Relaxed structures from a DFT study of interstitial C in SiC (P63mc); 4H polytype

They can include metastable forms, forms that only their symmetry keeps from distorting, and reference structures, such as a clean host or a free molecule. Many lattices were held, and may come from another functional. Learned potentials proposed many of the starting structures, and made any amorphous part.

A supercell with the defect (49 C and 48 Si atoms, charge +2), relaxed in r2SCAN:
97
Lattice="9.2337 5.3311 0 -9.2337 5.3311 0 0 5.3311 10.0772" pbc="T T T"
Si -1.545 2.691 0.027
Si -6.143 5.326 0.007
Si -3.082 5.329 0.007
Si -0.001 5.33 0
Si 6.127 5.322 0.031
Si -4.62 7.995 0.005
Si -1.568 7.98 0.021
Si 1.563 7.982 0.018
Si 4.617 7.997 0.006
C -1.539 2.668 1.903
C 1.542 2.653 1.875
C -6.152 5.334 1.888
C -3.08 5.332 1.894
C 0.005 5.333 1.899
C 3.09 5.333 1.881
C 6.154 5.331 1.904
C -4.617 7.995 1.891
C -1.55 7.999 1.892
C 1.553 8.001 1.891
C 4.619 7.997 1.892
C 0.004 10.664 1.878
Si 0.003 1.776 2.516
Si -4.616 4.44 2.521
Si -1.551 4.439 2.508
Si 1.57 4.426 2.468
Si 4.623 4.437 2.521
Si -6.151 7.107 2.519
Si -3.084 7.107 2.523
Si 0.003 7.138 2.472
Si 3.088 7.106 2.518
Si 6.154 7.109 2.525
Si -1.537 9.777 2.519
Si 1.546 9.782 2.513
C 1.593 4.418 4.362
C -1.525 4.451 4.423
C -6.153 7.113 4.415
C -3.079 7.11 4.417
C 3.086 7.109 4.413
C 6.162 7.113 4.417
C 0.009 7.164 4.364
C -4.6 9.772 4.409
C -1.531 9.772 4.414
C 1.549 9.787 4.404
C 4.624 9.775 4.414
C 0.004 12.436 4.412
Si 0.058 5.364 4.712
Si -3.084 5.344 5.032
Si 3.115 5.335 5.015
Si -7.697 7.986 5.027
Si -4.619 8.002 5.037
Si -1.549 8 5.027
Si 1.563 8.025 5.014
Si 4.625 8.001 5.036
Si 7.703 7.986 5.031
Si -3.067 10.663 5.028
Si 0.005 10.659 5.035
Si 3.084 10.671 5.027
C 0.45 5.589 6.549
C -4.631 7.999 6.928
C -1.544 7.98 6.93
C 4.613 7.995 6.927
C 1.567 8.061 6.912
C -3.071 10.643 6.917
C -0.005 10.649 6.927
C -6.084 10.652 6.912
C 3.063 10.677 6.916
C 6.078 10.653 6.924
C -1.587 13.268 6.925
C 1.521 13.334 6.93
C -0.459 5.069 7.26
Si 1.799 6.368 7.587
Si -6.159 8.887 7.572
Si -3.1 8.892 7.563
Si -0.003 8.883 7.572
Si 3.102 8.927 7.562
Si 6.129 8.874 7.572
Si -1.555 11.499 7.563
Si 1.532 11.532 7.56
Si -4.568 11.554 7.563
Si 4.562 11.567 7.563
Si -1.802 6.308 7.678
Si -0.056 13.951 7.678
C 1.546 6.222 9.425
C -1.571 6.237 9.508
C -6.157 8.887 9.457
C -3.083 8.887 9.456
C -0.003 8.883 9.46
C 3.079 8.89 9.451
C 6.152 8.889 9.459
C -1.544 11.543 9.456
C 1.537 11.548 9.454
C -4.613 11.552 9.452
C 4.609 11.554 9.453
C -0.003 14.184 9.508
Si -0.001 5.331 10.072
Si 1.541 8.004 10.074
Si 3.08 10.663 10.075

A supercell with the defect (49 C and 48 Si atoms, charge +2), relaxed in HSE06:
97
Lattice="9.2337 5.3311 0 -9.2337 5.3311 0 0 5.3311 10.0772" pbc="T T T"
Si -1.545 2.691 0.028
Si -6.142 5.326 0.007
Si -3.082 5.329 0.006
Si -0.001 5.331 0.001
Si 6.128 5.323 0.031
Si -4.62 7.996 0.004
Si -1.567 7.98 0.021
Si 1.563 7.983 0.019
Si 4.617 7.997 0.006
C -1.539 2.668 1.904
C 1.543 2.652 1.876
C -6.152 5.334 1.889
C -3.081 5.332 1.894
C 0.005 5.333 1.903
C 3.091 5.333 1.88
C 6.154 5.331 1.905
C -4.617 7.995 1.891
C -1.551 7.999 1.892
C 1.553 8.001 1.891
C 4.619 7.997 1.892
C 0.004 10.664 1.878
Si 0.003 1.776 2.516
Si -4.617 4.44 2.52
Si -1.552 4.439 2.507
Si 1.571 4.425 2.469
Si 4.623 4.437 2.521
Si -6.15 7.107 2.518
Si -3.084 7.107 2.523
Si 0.003 7.14 2.473
Si 3.088 7.106 2.519
Si 6.153 7.109 2.526
Si -1.537 9.776 2.519
Si 1.546 9.781 2.514
C -1.528 4.449 4.422
C 1.592 4.418 4.363
C -6.153 7.113 4.415
C -3.079 7.11 4.417
C 3.086 7.108 4.413
C 6.161 7.112 4.417
C 0.008 7.162 4.365
C -4.601 9.771 4.41
C -1.531 9.772 4.414
C 1.548 9.786 4.404
C 4.623 9.774 4.415
C 0.004 12.435 4.412
Si 0.055 5.362 4.702
Si -3.085 5.343 5.031
Si 3.113 5.335 5.016
Si -7.697 7.985 5.026
Si -4.619 8.001 5.036
Si -1.549 8 5.026
Si 1.562 8.023 5.014
Si 4.624 8.001 5.036
Si 7.702 7.985 5.03
Si -3.068 10.663 5.028
Si 0.005 10.658 5.035
Si 3.083 10.67 5.027
C 0.448 5.588 6.551
C -4.63 7.999 6.928
C -1.543 7.983 6.929
C 4.613 7.995 6.927
C 1.567 8.06 6.913
C -3.071 10.643 6.917
C -0.004 10.65 6.927
C -6.085 10.652 6.913
C 3.063 10.678 6.916
C 6.08 10.654 6.924
C -1.585 13.268 6.925
C 1.524 13.333 6.929
C -0.456 5.07 7.257
Si 1.804 6.371 7.593
Si -6.157 8.887 7.573
Si -3.1 8.893 7.563
Si -0.002 8.885 7.573
Si 3.103 8.928 7.561
Si 6.131 8.874 7.572
Si -1.555 11.499 7.563
Si 1.533 11.531 7.56
Si -4.567 11.553 7.562
Si 4.562 11.566 7.562
Si -1.807 6.315 7.679
Si -0.053 13.943 7.679
C 1.546 6.222 9.428
C -1.57 6.237 9.507
C -6.157 8.888 9.457
C -3.083 8.888 9.455
C -0.003 8.883 9.461
C 3.08 8.89 9.45
C 6.153 8.889 9.459
C -1.544 11.544 9.457
C 1.537 11.549 9.454
C -4.613 11.553 9.452
C 4.61 11.555 9.452
C -0.003 14.185 9.506
Si -0.001 5.331 10.072
Si 1.541 8.004 10.075
Si 3.08 10.664 10.074

A supercell with the defect (49 C and 48 Si atoms, charge +2), relaxed in PBEsol:
97
Lattice="9.2337 5.3311 0 -9.2337 5.3311 0 0 5.3311 10.0772" pbc="T T T"
Si -1.545 2.692 0.028
Si -6.143 5.326 0.007
Si -3.082 5.329 0.006
Si -0.001 5.331 0.001
Si 6.127 5.322 0.031
Si -4.62 7.995 0.004
Si -1.568 7.98 0.02
Si 1.564 7.982 0.019
Si 4.617 7.996 0.006
C -1.539 2.668 1.905
C 1.542 2.651 1.876
C -6.152 5.334 1.888
C -3.081 5.332 1.894
C 0.004 5.333 1.903
C 3.091 5.334 1.88
C 6.154 5.331 1.905
C -4.617 7.995 1.89
C -1.552 7.999 1.893
C 1.554 8.002 1.893
C 4.619 7.996 1.892
C 0.004 10.664 1.877
Si 0.003 1.775 2.517
Si -4.617 4.44 2.52
Si -1.552 4.439 2.509
Si 1.57 4.425 2.468
Si 4.623 4.436 2.521
Si -6.15 7.107 2.519
Si -3.085 7.106 2.524
Si 0.002 7.139 2.472
Si 3.088 7.106 2.52
Si 6.153 7.109 2.526
Si -1.536 9.777 2.519
Si 1.546 9.782 2.514
C -1.527 4.449 4.423
C 1.597 4.415 4.362
C -6.152 7.113 4.415
C -3.079 7.11 4.417
C 3.085 7.108 4.414
C 6.161 7.113 4.416
C 0.008 7.168 4.364
C -4.599 9.771 4.409
C -1.53 9.773 4.414
C 1.549 9.788 4.404
C 4.623 9.774 4.414
C 0.004 12.436 4.412
Si 0.057 5.364 4.707
Si -3.084 5.343 5.031
Si 3.114 5.334 5.016
Si -7.696 7.985 5.028
Si -4.618 8.002 5.037
Si -1.549 8.001 5.028
Si 1.562 8.025 5.015
Si 4.624 8.001 5.036
Si 7.702 7.986 5.03
Si -3.067 10.664 5.027
Si 0.005 10.659 5.035
Si 3.084 10.671 5.027
C 0.456 5.592 6.545
C -4.63 7.999 6.927
C -1.543 7.983 6.928
C 4.611 7.994 6.926
C 1.565 8.064 6.911
C -6.081 10.648 6.911
C -3.071 10.642 6.916
C -0.005 10.65 6.926
C 3.062 10.678 6.915
C 6.076 10.651 6.921
C -1.59 13.267 6.923
C 1.524 13.333 6.929
C -0.461 5.068 7.261
Si 1.802 6.369 7.59
Si -6.158 8.886 7.572
Si -3.099 8.891 7.563
Si -0.004 8.884 7.572
Si 3.103 8.928 7.562
Si 6.129 8.874 7.571
Si -1.554 11.499 7.564
Si 1.531 11.533 7.56
Si -4.567 11.554 7.563
Si 4.562 11.567 7.563
Si -1.805 6.311 7.678
Si -0.056 13.948 7.679
C 1.546 6.221 9.428
C -1.57 6.237 9.511
C -6.157 8.887 9.457
C -3.083 8.887 9.455
C -0.003 8.883 9.46
C 3.079 8.889 9.451
C 6.152 8.889 9.458
C -1.544 11.544 9.457
C 1.536 11.548 9.454
C -4.614 11.553 9.452
C 4.61 11.555 9.452
C -0.003 14.185 9.512
Si -0.001 5.331 10.071
Si 1.541 8.003 10.074
Si 3.08 10.663 10.074

A supercell with the defect (49 C and 48 Si atoms, charge +2), relaxed in RPBE:
97
Lattice="9.2337 5.3311 0 -9.2337 5.3311 0 0 5.3311 10.0772" pbc="T T T"
Si -1.545 2.693 0.028
Si -6.143 5.327 0.006
Si -3.082 5.329 0.006
Si -0.001 5.33 0.001
Si 6.127 5.322 0.031
Si -4.62 7.995 0.004
Si -1.568 7.98 0.02
Si 1.564 7.982 0.019
Si 4.617 7.997 0.006
C -1.539 2.668 1.905
C 1.542 2.651 1.875
C -6.152 5.334 1.888
C -3.081 5.332 1.894
C 0.004 5.333 1.903
C 3.091 5.334 1.88
C 6.154 5.331 1.905
C -4.617 7.995 1.89
C -1.552 7.999 1.893
C 1.554 8.002 1.893
C 4.619 7.997 1.892
C 0.004 10.664 1.878
Si 0.003 1.776 2.517
Si -4.617 4.44 2.52
Si -1.552 4.439 2.51
Si 1.57 4.425 2.468
Si 4.623 4.436 2.521
Si -6.15 7.107 2.519
Si -3.085 7.106 2.524
Si 0.002 7.139 2.472
Si 3.088 7.106 2.52
Si 6.153 7.109 2.526
Si -1.536 9.777 2.52
Si 1.546 9.782 2.514
C -1.527 4.45 4.424
C 1.597 4.415 4.362
C -6.153 7.113 4.414
C -3.079 7.11 4.417
C 3.085 7.108 4.414
C 6.161 7.113 4.416
C 0.008 7.169 4.364
C -4.599 9.771 4.409
C -1.53 9.773 4.414
C 1.549 9.788 4.403
C 4.623 9.774 4.414
C 0.004 12.436 4.412
Si 0.057 5.364 4.704
Si -3.084 5.343 5.03
Si 3.115 5.334 5.016
Si -7.696 7.985 5.028
Si -4.618 8.001 5.036
Si -1.55 8.001 5.028
Si 1.562 8.025 5.014
Si 4.624 8.001 5.036
Si 7.702 7.986 5.03
Si -3.067 10.664 5.027
Si 0.005 10.659 5.035
Si 3.084 10.671 5.027
C 0.455 5.591 6.543
C -4.63 7.999 6.927
C -1.542 7.982 6.928
C 4.611 7.994 6.926
C 1.565 8.065 6.911
C -6.081 10.648 6.911
C -3.071 10.642 6.916
C -0.005 10.65 6.926
C 3.062 10.678 6.915
C 6.076 10.651 6.921
C -1.59 13.267 6.922
C 1.524 13.334 6.929
C -0.46 5.068 7.264
Si 1.802 6.369 7.589
Si -6.158 8.886 7.572
Si -3.099 8.891 7.563
Si -0.004 8.884 7.573
Si 3.103 8.928 7.562
Si 6.129 8.874 7.571
Si -1.554 11.499 7.564
Si 1.531 11.533 7.56
Si -4.567 11.554 7.564
Si 4.562 11.567 7.563
Si -1.805 6.311 7.679
Si -0.056 13.947 7.68
C 1.545 6.22 9.427
C -1.57 6.237 9.511
C -6.157 8.888 9.457
C -3.083 8.887 9.455
C -0.003 8.883 9.46
C 3.079 8.889 9.451
C 6.152 8.889 9.458
C -1.544 11.543 9.457
C 1.536 11.548 9.454
C -4.614 11.553 9.452
C 4.61 11.555 9.452
C -0.002 14.185 9.512
Si -0.001 5.331 10.071
Si 1.541 8.003 10.073
Si 3.08 10.663 10.074
